Relaxed crystal structures

KSbF6 (Fm-3m), relaxed in r2SCAN:
{"group": "Fm-3m", "cell": {"a": 9.052}, "sites": [["K", "4a", 0, 0, 0], ["Sb", "4b", 0.5, 0.5, 0.5], ["F", "24e", 0.2909, 0, 0]]}

RbVF6 (Fm-3m), relaxed in r2SCAN:
{"group": "Fm-3m", "cell": {"a": 9.192}, "sites": [["Rb", "4a", 0, 0, 0], ["V", "4b", 0.5, 0.5, 0.5], ["F", "24e", 0.3063, 0, 0]]}

BaZrF6 (Fm-3m), relaxed in r2SCAN:
{"group": "Fm-3m", "cell": {"a": 9.228}, "sites": [["Ba", "4a", 0, 0, 0], ["Zr", "4b", 0.5, 0.5, 0.5], ["F", "24e", 0.2815, 0, 0]]}

BaHfF6 (Fm-3m), relaxed in r2SCAN:
{"group": "Fm-3m", "cell": {"a": 9.202}, "sites": [["Ba", "4a", 0, 0, 0], ["Hf", "4b", 0.5, 0.5, 0.5], ["F", "24e", 0.2823, 0, 0]]}

TlTaF6 (Fm-3m), relaxed in r2SCAN:
{"group": "Fm-3m", "cell": {"a": 9.431}, "sites": [["Tl", "4a", 0, 0, 0], ["Ta", "4b", 0.5, 0.5, 0.5], ["F", "24e", 0.2978, 0, 0]]}

InTaF6 (Fm-3m), relaxed in r2SCAN:
{"group": "Fm-3m", "cell": {"a": 9.367}, "sites": [["In", "4a", 0, 0, 0], ["Ta", "4b", 0.5, 0.5, 0.5], ["F", "24e", 0.2963, 0, 0]]}
